Relaxed structures: V4InAlC2

Films of V4InAlC2 with (11-20) faces were cut to different thicknesses. Each has the bulk's composition, and bare surfaces. The in-plane lattice was held at the bulk's, and all atoms relaxed.

V4InAlC2 (P-6m2), relaxed in r2SCAN+D3(BJ)-ATM:
{"group": "P-6m2", "cell": {"a": 2.939, "c": 13.284}, "sites": [["Al", "1b", 0, 0, 0.5], ["C", "2h", "1/3", "2/3", 0.2568], ["In", "1e", "2/3", "1/3", 0], ["V", "2g", 0, 0, 0.1761], ["V", "2i", "2/3", "1/3", 0.3394]]}

The (11-20) surface of V4InAlC2 (P-6m2), 4.4 Å film, relaxed in r2SCAN:
24
Lattice="13.3211 0 0 0 5.108 0 0 0 15.9356" pbc="T T F"
In 0 2.316 6.348
C 3.426 4.259 6.503
C 9.895 4.259 6.503
Al 6.661 1.043 6.624
V 2.231 0.604 6.808
V 11.09 0.604 6.808
V 4.628 2.786 6.815
V 8.693 2.786 6.815
V 4.499 0.058 7.968
V 8.822 0.058 7.968
C 3.405 1.718 7.968
C 9.916 1.718 7.968
V 2.342 3.398 7.968
V 10.979 3.398 7.968
Al 6.661 3.788 7.968
In 0 4.737 7.968
V 2.231 0.604 9.127
V 11.09 0.604 9.127
V 4.628 2.786 9.12
V 8.693 2.786 9.12
Al 6.661 1.043 9.311
C 3.426 4.259 9.432
C 9.895 4.259 9.432
In 0 2.316 9.587

The (11-20) surface of V4InAlC2 (P-6m2), 4.4 Å film, relaxed in PBEsol:
24
Lattice="13.2254 0 0 0 5.0847 0 0 0 15.9356" pbc="T T F"
In 0 2.329 6.364
C 3.394 4.241 6.511
C 9.831 4.241 6.511
Al 6.613 1.017 6.619
V 2.209 0.615 6.812
V 11.016 0.615 6.812
V 4.59 2.763 6.819
V 8.636 2.763 6.819
V 4.463 0.051 7.968
V 8.762 0.051 7.968
C 3.378 1.708 7.968
C 9.847 1.708 7.968
V 2.32 3.381 7.968
V 10.906 3.381 7.968
Al 6.613 3.746 7.968
In 0 4.738 7.968
V 2.209 0.615 9.124
V 11.016 0.615 9.124
V 4.59 2.763 9.116
V 8.636 2.763 9.116
Al 6.613 1.017 9.316
C 3.394 4.241 9.425
C 9.831 4.241 9.425
In 0 2.329 9.572

The (11-20) surface of V4InAlC2 (P-6m2), 4.4 Å film, relaxed in r2SCAN+D3(BJ)-ATM:
24
Lattice="13.285 0 0 0 5.0899 0 0 0 15.9356" pbc="T T F"
In 0 2.317 6.348
C 3.415 4.244 6.502
C 9.87 4.244 6.502
Al 6.642 1.03 6.623
V 2.222 0.605 6.806
V 11.063 0.605 6.806
V 4.618 2.774 6.814
V 8.667 2.774 6.814
V 4.488 0.057 7.968
V 8.797 0.057 7.968
C 3.395 1.711 7.968
C 9.89 1.711 7.968
V 2.333 3.385 7.968
V 10.952 3.385 7.968
Al 6.642 3.769 7.968
In 0 4.727 7.968
V 2.222 0.605 9.129
V 11.063 0.605 9.129
V 4.618 2.774 9.122
V 8.667 2.774 9.122
Al 6.642 1.03 9.312
C 3.415 4.244 9.433
C 9.87 4.244 9.433
In 0 2.317 9.587

The (11-20) surface of V4InAlC2 (P-6m2), 5.9 Å film, relaxed in r2SCAN:
32
Lattice="13.3211 0 0 0 5.108 0 0 0 17.4035" pbc="T T F"
In 0 2.408 6.279
C 3.442 4.249 6.464
C 9.879 4.249 6.464
Al 6.661 0.93 6.607
V 2.286 0.628 6.691
V 11.036 0.628 6.691
V 4.629 2.76 6.763
V 8.692 2.76 6.763
C 3.392 1.709 7.918
C 9.929 1.709 7.918
V 2.36 3.401 7.929
V 10.961 3.401 7.929
In 0 4.919 7.93
V 4.471 0.037 7.965
V 8.85 0.037 7.965
Al 6.661 3.633 8.088
Al 6.661 1.079 9.316
V 4.471 2.591 9.438
V 8.85 2.591 9.438
V 2.36 0.847 9.475
V 10.961 0.847 9.475
In 0 2.365 9.473
C 3.392 4.263 9.485
C 9.929 4.263 9.485
V 4.629 0.206 10.64
V 8.692 0.206 10.64
V 2.286 3.182 10.712
V 11.036 3.182 10.712
Al 6.661 3.484 10.796
C 3.442 1.695 10.939
C 9.879 1.695 10.939
In 0 4.962 11.124

The (11-20) surface of V4InAlC2 (P-6m2), 5.9 Å film, relaxed in PBEsol:
32
Lattice="13.2254 0 0 0 5.0847 0 0 0 17.4035" pbc="T T F"
In 0 2.43 6.295
C 3.402 4.236 6.484
C 9.823 4.236 6.484
Al 6.613 0.929 6.627
V 2.283 0.666 6.677
V 10.942 0.666 6.677
V 4.542 2.711 6.73
V 8.683 2.711 6.73
C 3.365 1.698 7.947
C 9.861 1.698 7.947
V 2.33 3.384 7.942
V 10.895 3.384 7.942
In 0 4.937 7.917
V 4.438 0.025 7.972
V 8.787 0.025 7.972
Al 6.613 3.551 8.028
Al 6.613 1.009 9.375
V 4.438 2.568 9.432
V 8.787 2.568 9.432
V 2.33 0.842 9.461
V 10.895 0.842 9.461
In 0 2.394 9.487
C 3.365 4.24 9.456
C 9.861 4.24 9.456
V 4.542 0.169 10.673
V 8.683 0.169 10.673
V 2.283 3.208 10.726
V 10.942 3.208 10.726
Al 6.613 3.472 10.776
C 3.402 1.693 10.919
C 9.823 1.693 10.919
In 0 4.972 11.109

The (11-20) surface of V4InAlC2 (P-6m2), 5.9 Å film, relaxed in r2SCAN+D3(BJ)-ATM:
32
Lattice="13.285 0 0 0 5.0899 0 0 0 17.4035" pbc="T T F"
In 0 2.41 6.282
C 3.436 4.232 6.464
C 9.849 4.232 6.464
Al 6.642 0.904 6.6
V 2.278 0.626 6.69
V 11.007 0.626 6.69
V 4.63 2.748 6.769
V 8.655 2.748 6.769
C 3.382 1.704 7.918
C 9.903 1.704 7.918
V 2.351 3.39 7.926
V 10.934 3.39 7.926
In 0 4.91 7.937
V 4.46 0.037 7.966
V 8.825 0.037 7.966
Al 6.642 3.628 8.108
Al 6.642 1.083 9.296
V 4.46 2.582 9.437
V 8.825 2.582 9.437
V 2.351 0.845 9.477
V 10.934 0.845 9.477
In 0 2.365 9.467
C 3.382 4.249 9.485
C 9.903 4.249 9.485
V 4.63 0.203 10.634
V 8.655 0.203 10.634
V 2.278 3.171 10.714
V 11.007 3.171 10.714
Al 6.642 3.449 10.804
C 3.436 1.687 10.939
C 9.849 1.687 10.939
In 0 4.955 11.122

The (11-20) surface of V4InAlC2 (P-6m2), 7.3 Å film, relaxed in r2SCAN:
40
Lattice="13.3211 0 0 0 5.108 0 0 0 18.8713" pbc="T T F"
In 0 2.424 6.255
C 3.462 4.255 6.458
C 9.859 4.255 6.458
V 2.324 0.633 6.665
V 10.997 0.633 6.665
Al 6.661 0.954 6.712
V 4.595 2.744 6.746
V 8.726 2.744 6.746
In 0 4.961 7.813
C 3.392 1.706 7.934
C 9.929 1.706 7.934
V 2.339 3.421 7.909
V 10.982 3.421 7.909
V 4.5 0.017 7.978
V 8.821 0.017 7.978
Al 6.661 3.548 8.05
V 2.347 0.857 9.436
Al 6.661 0.945 9.436
V 10.974 0.857 9.436
In 0 2.477 9.436
V 4.466 2.558 9.436
V 8.855 2.558 9.436
C 3.374 4.256 9.436
C 9.948 4.256 9.436
Al 6.661 3.548 10.821
V 4.5 0.017 10.894
V 8.821 0.017 10.894
C 3.392 1.706 10.937
C 9.929 1.706 10.937
V 2.339 3.421 10.962
V 10.982 3.421 10.962
In 0 4.961 11.058
V 4.595 2.744 12.126
V 8.726 2.744 12.126
V 2.324 0.633 12.206
V 10.997 0.633 12.206
Al 6.661 0.954 12.16
C 3.462 4.255 12.413
C 9.859 4.255 12.413
In 0 2.424 12.616

The (11-20) surface of V4InAlC2 (P-6m2), 7.3 Å film, relaxed in PBEsol:
40
Lattice="13.2254 0 0 0 5.0847 0 0 0 18.8713" pbc="T T F"
In 0 2.441 6.26
C 3.422 4.236 6.488
C 9.804 4.236 6.488
V 2.34 0.69 6.629
V 10.886 0.69 6.629
Al 6.613 0.93 6.687
V 4.513 2.684 6.708
V 8.712 2.684 6.708
In 0 4.98 7.806
V 2.316 3.393 7.927
V 10.909 3.393 7.927
V 4.456 0.019 7.987
V 8.769 0.019 7.987
C 3.364 1.696 7.957
C 9.862 1.696 7.957
Al 6.613 3.491 8.019
V 2.317 0.852 9.436
Al 6.613 0.919 9.436
V 10.908 0.852 9.436
In 0 2.486 9.436
V 4.428 2.543 9.436
V 8.798 2.543 9.436
C 3.345 4.234 9.436
C 9.881 4.234 9.436
V 4.456 0.019 10.885
V 8.769 0.019 10.885
C 3.364 1.696 10.914
C 9.862 1.696 10.914
V 2.316 3.393 10.944
V 10.909 3.393 10.944
Al 6.613 3.491 10.852
In 0 4.98 11.065
V 2.34 0.69 12.242
V 10.886 0.69 12.242
Al 6.613 0.93 12.184
V 4.513 2.684 12.163
V 8.712 2.684 12.163
C 3.422 4.236 12.383
C 9.804 4.236 12.383
In 0 2.441 12.611

The (11-20) surface of V4InAlC2 (P-6m2), 7.3 Å film, relaxed in r2SCAN+D3(BJ)-ATM:
40
Lattice="13.285 0 0 0 5.0899 0 0 0 18.8713" pbc="T T F"
In 0 2.427 6.258
C 3.453 4.239 6.461
C 9.832 4.239 6.461
V 2.319 0.637 6.66
V 10.966 0.637 6.66
Al 6.642 0.94 6.712
V 4.584 2.728 6.744
V 8.701 2.728 6.744
In 0 4.956 7.822
C 3.381 1.699 7.938
C 9.904 1.699 7.938
V 2.329 3.408 7.911
V 10.956 3.408 7.911
V 4.489 0.017 7.981
V 8.796 0.017 7.981
Al 6.642 3.529 8.055
V 2.335 0.854 9.436
Al 6.642 0.941 9.436
V 10.95 0.854 9.436
In 0 2.475 9.436
V 4.455 2.548 9.436
V 8.83 2.548 9.436
C 3.362 4.24 9.436
C 9.923 4.24 9.436
Al 6.642 3.529 10.816
V 4.489 0.017 10.89
V 8.796 0.017 10.89
C 3.381 1.699 10.933
C 9.904 1.699 10.933
V 2.329 3.408 10.96
V 10.956 3.408 10.96
In 0 4.956 11.049
V 4.584 2.728 12.127
V 8.701 2.728 12.127
V 2.319 0.637 12.211
V 10.966 0.637 12.211
Al 6.642 0.94 12.159
C 3.453 4.239 12.41
C 9.832 4.239 12.41
In 0 2.427 12.613
